Relaxed structures from a DFT study of an adlayer of CH3C on Ir(211)

They can include metastable forms and reference structures, such as a clean host or a free molecule. Learned potentials proposed many of the starting structures, and made any amorphous part.

A slab (C24H36Ir72), relaxed in rev-vdW-DF2 with the first 36 atoms held:
132
Lattice="10.5678 0 0 -2.1136 10.3543 0 0 0 25" pbc="T T F"
Ir 9.511 0.863 6
Ir 7.397 2.589 6
Ir 5.284 4.314 6
Ir 3.17 6.04 6
Ir 1.057 7.766 6
Ir -1.057 9.492 6
Ir 3.523 0 6.788
Ir 1.409 1.726 6.788
Ir -0.705 3.451 6.788
Ir 7.75 5.177 6.788
Ir 5.636 6.903 6.788
Ir 3.523 8.629 6.788
Ir 5.988 0.863 7.575
Ir 3.875 2.589 7.575
Ir 1.761 4.314 7.575
Ir -0.352 6.04 7.575
Ir 8.102 7.766 7.575
Ir 5.988 9.492 7.575
Ir 0 0 8.363
Ir 8.454 1.726 8.363
Ir 6.341 3.451 8.363
Ir 4.227 5.177 8.363
Ir 2.114 6.903 8.363
Ir 0 8.629 8.363
Ir 2.466 0.863 9.151
Ir 0.352 2.589 9.151
Ir 8.806 4.314 9.151
Ir 6.693 6.04 9.151
Ir 4.579 7.766 9.151
Ir 2.466 9.492 9.151
Ir 7.045 0 9.938
Ir 4.932 1.726 9.938
Ir 2.818 3.451 9.938
Ir 0.705 5.177 9.938
Ir -1.409 6.903 9.938
Ir 7.045 8.629 9.938
Ir 9.504 0.855 10.709
Ir 7.398 2.586 10.714
Ir 5.278 4.307 10.702
Ir 3.163 6.032 10.709
Ir 1.058 7.763 10.714
Ir -1.062 9.484 10.702
Ir 1.398 1.707 11.477
Ir 9.846 3.462 11.476
Ir 7.768 5.16 11.469
Ir 5.625 6.884 11.476
Ir 3.506 8.639 11.476
Ir 1.428 10.337 11.469
Ir 5.995 0.872 12.302
Ir 3.883 2.578 12.285
Ir 1.75 4.326 12.296
Ir -0.346 6.049 12.302
Ir 8.111 7.755 12.285
Ir 5.977 9.503 12.296
Ir 4.206 5.147 13.032
Ir 8.433 10.324 13.033
Ir 8.446 1.678 13.178
Ir 6.301 3.427 13.154
Ir 2.105 6.855 13.178
Ir -0.04 8.604 13.154
Ir 2.426 0.856 13.873
Ir 0.395 2.543 13.869
Ir 6.653 6.032 13.873
Ir 4.622 7.72 13.868
Ir 8.807 4.292 14.003
Ir 2.466 9.47 14.003
Ir 4.875 1.776 14.688
Ir 0.718 5.176 14.706
Ir 9.102 6.953 14.688
Ir 4.945 10.353 14.706
C 6.966 4.301 14.848
C 0.625 9.479 14.849
C 9.221 2.488 14.856
Ir 2.843 3.542 14.914
C 2.88 7.666 14.855
Ir 7.07 8.719 14.914
C 1.597 1.912 15.367
C 5.824 7.088 15.366
C 5.366 0.166 15.746
C -0.975 5.342 15.746
C 4.146 2.797 16.149
C 8.373 7.974 16.149
C 6.649 3.925 16.231
C 1.834 4.652 16.169
C 0.308 9.104 16.232
C 6.06 9.827 16.169
H 9.537 1.081 16.334
C 9.139 2.094 16.267
H 6.617 2.836 16.329
H 3.196 6.261 16.336
C 2.799 7.275 16.268
H 0.275 8.015 16.33
H 5.653 4.297 16.449
H -0.688 9.477 16.45
H 8.128 2.092 16.675
H 1.788 7.275 16.675
C 1.397 1.5 16.782
C 5.623 6.673 16.781
H 0.662 0.689 16.863
H 9.773 2.739 16.882
H 4.889 5.862 16.859
H 3.433 7.92 16.88
H 7.342 4.33 16.97
H 1.001 9.509 16.97
C 5.17 0.037 17.222
H 2.338 1.128 17.206
C 9.395 5.211 17.221
H 6.564 6.301 17.206
H 1.041 2.32 17.418
H 5.267 7.493 17.418
H 4.175 0.356 17.552
C 4.31 2.916 17.631
H 9.582 4.213 17.635
C 1.855 4.839 17.65
H 8.401 5.533 17.551
C 8.537 8.091 17.631
H 3.246 9.394 17.637
H 5.872 0.717 17.717
H -0.47 5.888 17.72
C 6.082 10.012 17.65
H 4.344 3.969 17.942
H 8.574 9.144 17.943
H 7.621 0.533 17.974
H 5.23 2.452 18.005
H 2.874 4.976 18.033
H 1.28 5.716 17.971
H -1.111 7.625 18.004
H 7.101 10.15 18.032
H 3.457 2.468 18.164
H 1.439 3.963 18.172
H 7.684 7.644 18.163
H 5.667 9.135 18.171

A slab (C24H36Ir72), relaxed in rev-vdW-DF2 with the first 36 atoms held:
132
Lattice="10.5678 0 0 -2.1136 10.3543 0 0 0 25" pbc="T T F"
Ir 9.511 0.863 6
Ir 7.397 2.589 6
Ir 5.284 4.314 6
Ir 3.17 6.04 6
Ir 1.057 7.766 6
Ir -1.057 9.492 6
Ir 3.523 0 6.788
Ir 1.409 1.726 6.788
Ir -0.705 3.451 6.788
Ir 7.75 5.177 6.788
Ir 5.636 6.903 6.788
Ir 3.523 8.629 6.788
Ir 5.988 0.863 7.575
Ir 3.875 2.589 7.575
Ir 1.761 4.314 7.575
Ir -0.352 6.04 7.575
Ir 8.102 7.766 7.575
Ir 5.988 9.492 7.575
Ir 0 0 8.363
Ir 8.454 1.726 8.363
Ir 6.341 3.451 8.363
Ir 4.227 5.177 8.363
Ir 2.114 6.903 8.363
Ir 0 8.629 8.363
Ir 2.466 0.863 9.151
Ir 0.352 2.589 9.151
Ir 8.806 4.314 9.151
Ir 6.693 6.04 9.151
Ir 4.579 7.766 9.151
Ir 2.466 9.492 9.151
Ir 7.045 0 9.938
Ir 4.932 1.726 9.938
Ir 2.818 3.451 9.938
Ir 0.705 5.177 9.938
Ir -1.409 6.903 9.938
Ir 7.045 8.629 9.938
Ir 9.509 0.867 10.707
Ir 7.398 2.585 10.706
Ir 5.282 4.314 10.701
Ir 3.172 6.042 10.709
Ir 1.043 7.763 10.723
Ir -1.053 9.477 10.718
Ir 1.404 10.35 11.437
Ir 1.381 1.729 11.454
Ir -0.696 3.444 11.477
Ir 7.732 5.159 11.487
Ir 5.622 6.913 11.472
Ir 3.528 8.607 11.462
Ir 5.978 0.841 12.291
Ir 3.857 2.571 12.284
Ir 1.764 4.321 12.289
Ir -0.344 6.045 12.309
Ir 8.103 7.771 12.295
Ir 5.993 9.495 12.29
Ir 6.309 3.415 13.036
Ir 4.201 5.118 13.145
Ir 8.409 10.309 13.129
Ir 8.396 1.692 13.166
Ir 2.074 6.857 13.155
Ir -0.032 8.599 13.321
Ir 2.456 0.858 13.825
Ir 2.438 9.514 13.832
Ir 8.733 4.328 13.876
Ir 6.691 5.978 13.877
Ir 0.297 2.601 13.998
Ir 4.579 7.73 14
Ir 2.847 3.384 14.664
Ir 0.687 5.184 14.707
Ir 7.09 8.574 14.691
Ir 4.895 10.344 14.678
C 0.659 0.81 14.811
Ir 5.015 1.79 14.784
C 2.747 7.761 14.826
C 9.004 2.605 14.859
C 4.938 5.911 14.85
Ir -1.369 6.903 14.98
C 0.766 9.617 14.96
C 7.872 5.365 15.398
C 1.178 3.554 15.74
C 5.409 8.73 15.739
C 6.156 0.939 16.11
C 3.965 2.742 16.097
H 9.794 0.21 16.225
C 0.301 0.405 16.177
C 4.666 5.451 16.223
C -0.06 6.135 16.199
C 2.394 7.496 16.226
C 8.199 8.049 16.183
C 8.572 2.425 16.256
H 7.501 2.637 16.274
H 3.613 5.178 16.338
H 1.322 7.631 16.326
H 5.233 4.535 16.374
H -1.327 9.816 16.391
H 2.618 6.474 16.527
C 0.846 9.805 16.468
H 2.578 0.441 16.733
H 8.714 1.42 16.655
C 7.523 5.086 16.82
H 1.899 9.799 16.764
H 9.067 3.142 16.916
H 6.883 4.206 16.947
H 2.886 8.186 16.916
H 0.574 1.123 16.952
H 4.935 6.171 16.998
H 0.322 9.055 17.074
C 1.046 3.307 17.206
H 6.982 5.941 17.242
C 5.312 8.495 17.209
H 8.416 4.924 17.436
H 1.546 2.389 17.532
H 5.757 7.543 17.519
C 6.273 0.944 17.593
C 3.991 2.886 17.581
H 0.014 3.278 17.574
H 4.304 8.553 17.633
H 1.543 4.123 17.743
C 0.142 6.179 17.679
C 8.268 8.26 17.663
H 5.9 9.269 17.715
H 7.179 0.444 17.946
H 5.002 3.116 17.941
H 3.344 3.691 17.942
H 6.31 1.965 17.994
H 1.159 5.889 17.972
H -1.267 8.445 17.988
H 7.68 9.118 18.008
H 5.405 0.45 18.064
H 3.686 1.948 18.076
H -0.03 7.182 18.089
H -0.556 5.505 18.201
H 7.931 7.367 18.213

A slab (C28H42Ir72), relaxed in rev-vdW-DF2 with the first 36 atoms held:
142
Lattice="10.5678 0 0 -2.1136 10.3543 0 0 0 25" pbc="T T F"
Ir 9.511 0.863 6
Ir 7.397 2.589 6
Ir 5.284 4.314 6
Ir 3.17 6.04 6
Ir 1.057 7.766 6
Ir -1.057 9.492 6
Ir 3.523 0 6.788
Ir 1.409 1.726 6.788
Ir -0.705 3.451 6.788
Ir 7.75 5.177 6.788
Ir 5.636 6.903 6.788
Ir 3.523 8.629 6.788
Ir 5.988 0.863 7.575
Ir 3.875 2.589 7.575
Ir 1.761 4.314 7.575
Ir -0.352 6.04 7.575
Ir 8.102 7.766 7.575
Ir 5.988 9.492 7.575
Ir 0 0 8.363
Ir 8.454 1.726 8.363
Ir 6.341 3.451 8.363
Ir 4.227 5.177 8.363
Ir 2.114 6.903 8.363
Ir 0 8.629 8.363
Ir 2.466 0.863 9.151
Ir 0.352 2.589 9.151
Ir 8.806 4.314 9.151
Ir 6.693 6.04 9.151
Ir 4.579 7.766 9.151
Ir 2.466 9.492 9.151
Ir 7.045 0 9.938
Ir 4.932 1.726 9.938
Ir 2.818 3.451 9.938
Ir 0.705 5.177 9.938
Ir -1.409 6.903 9.938
Ir 7.045 8.629 9.938
Ir 9.509 0.863 10.695
Ir 7.401 2.586 10.694
Ir 5.28 4.319 10.705
Ir 3.157 6.026 10.722
Ir 1.045 7.751 10.722
Ir -1.049 9.488 10.709
Ir 1.387 1.723 11.494
Ir 9.854 3.435 11.539
Ir 7.753 5.152 11.493
Ir 5.626 6.911 11.47
Ir 3.51 8.612 11.48
Ir 1.419 10.345 11.471
Ir 5.973 0.847 12.211
Ir 5.978 9.472 12.209
Ir 3.883 2.59 12.263
Ir 1.775 4.327 12.327
Ir -0.342 6.055 12.324
Ir 8.104 7.779 12.268
Ir 10.515 0.061 13.113
Ir 6.407 3.407 13.113
Ir 4.237 5.111 13.109
Ir -0.065 8.624 13.127
Ir 8.469 1.741 13.25
Ir 2.085 6.873 13.178
Ir 2.409 0.935 13.844
Ir 6.779 5.997 13.837
Ir 0.402 2.671 14.036
Ir 8.89 4.38 14.02
Ir 4.595 7.697 13.993
Ir 2.405 9.502 13.992
Ir 4.92 10.323 14.597
C 9.217 0.394 14.711
Ir 4.943 1.76 14.657
C 6.988 2.187 14.692
Ir 7.071 8.659 14.663
C 5.016 5.894 14.778
C 0.559 9.554 14.793
C 2.764 7.707 14.872
Ir 2.927 3.535 14.972
Ir -1.383 7.025 14.987
Ir 0.778 5.293 15.052
C 7.898 5.497 15.442
C 1.729 1.95 15.452
C -0.441 3.765 15.548
C 5.34 0.109 15.73
C 5.36 8.658 15.716
C 9.563 0.779 16.098
C 7.308 2.619 16.064
C 4.309 2.801 16.15
H 8.232 3.16 16.06
H 9.646 1.84 16.201
C 4.998 5.542 16.191
C 8.212 8.246 16.159
C 0.305 9.372 16.216
H -0.043 0.336 16.333
H 5.516 4.592 16.262
C 2.116 4.667 16.303
C -0.156 6.428 16.341
C 2.588 7.517 16.318
H 6.538 3.303 16.39
H -0.694 9.735 16.432
H 1.663 7.006 16.518
H 0.337 8.327 16.465
H 4.003 5.384 16.582
H 3.38 6.915 16.745
H 8.828 0.418 16.831
H 7.358 1.798 16.791
H 5.516 6.276 16.798
H 2.54 8.458 16.841
H 1.023 9.894 16.842
C 1.838 1.657 16.934
C 7.679 5.392 16.931
H 2.811 1.19 17.08
C -0.548 3.531 17.062
C 5.287 0.094 17.232
C 5.317 8.482 17.206
H 7.026 4.606 17.308
H 7.264 6.335 17.291
H 1.093 1 17.397
H 0.241 2.863 17.384
H 8.623 5.26 17.445
H 1.883 2.565 17.534
H 9.095 3.103 17.462
H 6.067 7.767 17.549
H 4.393 0.58 17.633
H 6.15 0.659 17.614
C 4.656 2.904 17.613
H -0.396 4.455 17.608
H 4.369 8.131 17.615
C 8.242 8.609 17.62
H 5.551 9.434 17.705
H 3.24 9.487 17.741
C 2.271 4.824 17.785
C -0.12 6.631 17.84
H 7.6 9.463 17.85
H 5.572 2.372 17.871
H 4.82 3.942 17.93
H -1.317 8.85 17.973
H 2.273 5.876 18.092
H 0.468 7.521 18.12
H 3.18 4.382 18.181
H 3.86 2.502 18.256
H 1.441 4.342 18.322
H -1.117 6.778 18.252
H 7.891 7.786 18.259
H 0.325 5.807 18.395

A slab (C28H42Ir72), relaxed in rev-vdW-DF2 with the first 36 atoms held:
142
Lattice="10.5678 0 0 -2.1136 10.3543 0 0 0 25" pbc="T T F"
Ir 9.511 0.863 6
Ir 7.397 2.589 6
Ir 5.284 4.314 6
Ir 3.17 6.04 6
Ir 1.057 7.766 6
Ir -1.057 9.492 6
Ir 3.523 0 6.788
Ir 1.409 1.726 6.788
Ir -0.705 3.451 6.788
Ir 7.75 5.177 6.788
Ir 5.636 6.903 6.788
Ir 3.523 8.629 6.788
Ir 5.988 0.863 7.575
Ir 3.875 2.589 7.575
Ir 1.761 4.314 7.575
Ir -0.352 6.04 7.575
Ir 8.102 7.766 7.575
Ir 5.988 9.492 7.575
Ir 0 0 8.363
Ir 8.454 1.726 8.363
Ir 6.341 3.451 8.363
Ir 4.227 5.177 8.363
Ir 2.114 6.903 8.363
Ir 0 8.629 8.363
Ir 2.466 0.863 9.151
Ir 0.352 2.589 9.151
Ir 8.806 4.314 9.151
Ir 6.693 6.04 9.151
Ir 4.579 7.766 9.151
Ir 2.466 9.492 9.151
Ir 7.045 0 9.938
Ir 4.932 1.726 9.938
Ir 2.818 3.451 9.938
Ir 0.705 5.177 9.938
Ir -1.409 6.903 9.938
Ir 7.045 8.629 9.938
Ir 9.5 0.862 10.718
Ir 7.406 2.578 10.703
Ir 5.286 4.307 10.691
Ir 3.151 6.022 10.716
Ir 1.04 7.751 10.723
Ir -1.069 9.489 10.717
Ir 5.636 6.899 11.43
Ir 3.511 8.622 11.426
Ir 1.398 10.35 11.43
Ir 1.384 1.709 11.496
Ir 9.857 3.431 11.531
Ir 7.746 5.146 11.485
Ir 5.973 0.845 12.301
Ir 3.902 2.593 12.281
Ir 1.771 4.314 12.303
Ir -0.364 6.04 12.322
Ir 8.089 7.776 12.289
Ir 5.968 9.473 12.28
Ir 6.335 3.415 13.017
Ir 4.23 5.116 13.089
Ir -0.094 8.594 13.127
Ir 10.545 0.057 13.206
Ir 8.432 1.771 13.202
Ir 2.039 6.838 13.166
Ir 2.466 0.935 13.85
Ir 6.755 5.995 13.821
Ir 4.552 7.729 13.758
Ir 2.408 9.465 13.777
Ir 0.438 2.659 14.019
Ir 8.865 4.327 14.009
C 4.973 6.012 14.723
Ir 4.889 1.739 14.767
C 2.796 7.738 14.787
C 0.626 9.533 14.758
Ir 4.721 10.17 14.943
C 7.815 1.491 14.966
Ir 2.964 3.633 14.977
Ir 9.143 6.968 15.031
Ir 6.898 8.527 14.965
C 7.829 10.222 14.971
Ir 0.799 5.334 15.057
C 1.831 2.001 15.438
C 7.86 5.406 15.415
C -0.392 3.75 15.509
H 6.654 2.794 15.99
C 5.454 0.501 16.139
H 10.232 1.614 16.105
C 7.639 2.345 16.14
C 4.396 2.997 16.131
H 8.325 3.168 16.139
C 9.968 0.579 16.245
C 4.956 5.772 16.157
C 0.387 9.327 16.188
C 2.151 4.745 16.309
H 5.506 4.854 16.296
C 2.707 7.695 16.264
C 8.201 8.021 16.322
C 5.567 9.04 16.275
C -0.14 6.394 16.356
H 0.463 8.28 16.436
H -0.626 9.64 16.415
H 3.971 5.623 16.571
H 1.863 7.114 16.61
H 2.599 8.703 16.633
H 5.469 6.583 16.68
H 3.601 7.281 16.708
H 9.027 0.469 16.797
H 1.084 9.886 16.812
H 0.153 0.119 16.881
H 3.044 1.262 16.948
C 2.045 1.692 16.912
C 7.592 5.205 16.882
C -0.405 3.475 17.01
H 7.643 1.804 17.102
H 6.972 4.345 17.136
H 0.592 3.161 17.286
H 7.104 6.092 17.3
H 1.375 0.998 17.424
H 9.488 2.712 17.405
H 8.518 5.076 17.434
H 2.102 2.583 17.54
C 5.259 0.331 17.61
C 4.818 3.137 17.569
H -0.594 4.374 17.587
C 5.383 8.728 17.723
H 5.771 2.642 17.768
C 2.369 4.923 17.784
C 8.303 8.395 17.769
H 4.95 4.174 17.893
C -0.102 6.523 17.851
H 3.065 9.641 17.92
H 4.378 0.836 18.015
H 4.35 8.452 17.957
H 7.657 9.235 18.024
H 6.141 0.724 18.146
H 3.307 4.508 18.131
H 2.36 5.977 18.089
H 6.009 7.899 18.067
H -1.243 8.661 18.066
H 4.075 2.695 18.25
H 0.381 7.463 18.172
H 0.44 5.724 18.344
H -1.103 6.522 18.284
H 1.587 4.413 18.367
H 7.996 7.563 18.423
H 5.611 9.606 18.354
